Relaxed crystal structures

Zr5Sn3P (P63/mcm), relaxed in LDA:
{"group": "P6_3/mcm", "cell": {"a": 8.465, "c": 5.815}, "sites": [["Zr", "4d", "1/3", "2/3", 0], ["Zr", "6g", 0.2514, 0, 0.25], ["Sn", "6g", 0.6018, 0, 0.25], ["P", "2b", 0, 0, 0]]}

La5Ge3P (P63/mcm), relaxed in r2SCAN:
{"group": "P6_3/mcm", "cell": {"a": 9.123, "c": 7.313}, "sites": [["La", "4d", "1/3", "2/3", 0], ["La", "6g", 0.2453, 0, 0.25], ["Ge", "6g", 0.5966, 0, 0.25], ["P", "2b", 0, 0, 0]]}

Sc5As3P (P63/mcm), relaxed in r2SCAN:
{"group": "P6_3/mcm", "cell": {"a": 8.041, "c": 6.098}, "sites": [["Sc", "4d", "1/3", "2/3", 0], ["Sc", "6g", 0.2517, 0, 0.25], ["As", "6g", 0.5996, 0, 0.25], ["P", "2b", 0, 0, 0]]}

Sc5As3P (Cmcm), relaxed in r2SCAN:
{"group": "Cmcm", "cell": {"a": 3.809, "b": 12.619, "c": 15.613}, "sites": [["Sc", "4c", 0, 0.1684, 0.25], ["Sc", "8f", 0, 0.3637, 0.5511], ["Sc", "8f", 0, 0.0903, 0.6511], ["As", "4a", 0, 0, 0], ["As", "8f", 0, 0.2725, 0.1058], ["P", "4c", 0, 0.5255, 0.25]]}

Sc5As3P (P4/nmm), relaxed in r2SCAN:
{"group": "P4/nmm", "origin": 2, "cell": {"a": 3.882, "c": 23.899}, "sites": [["Sc", "2a", 0.75, 0.25, 0], ["Sc", "2c", 0.25, 0.25, 0.1081], ["Sc", "2c", 0.25, 0.25, 0.3305], ["Sc", "2c", 0.25, 0.25, 0.5573], ["Sc", "2c", 0.25, 0.25, 0.7853], ["As", "2c", 0.25, 0.25, 0.216], ["As", "2c", 0.25, 0.25, 0.4433], ["As", "2c", 0.25, 0.25, 0.6724], ["P", "2c", 0.25, 0.25, 0.914]]}

Lu5As3P (P4/nmm), relaxed in r2SCAN:
{"group": "P4/nmm", "origin": 2, "cell": {"a": 4.031, "c": 24.851}, "sites": [["Lu", "2a", 0.75, 0.25, 0], ["Lu", "2c", 0.25, 0.25, 0.1136], ["Lu", "2c", 0.25, 0.25, 0.3299], ["Lu", "2c", 0.25, 0.25, 0.5567], ["Lu", "2c", 0.25, 0.25, 0.7821], ["P", "2c", 0.25, 0.25, 0.2184], ["As", "2c", 0.25, 0.25, 0.443], ["As", "2c", 0.25, 0.25, 0.671], ["As", "2c", 0.25, 0.25, 0.9076]]}
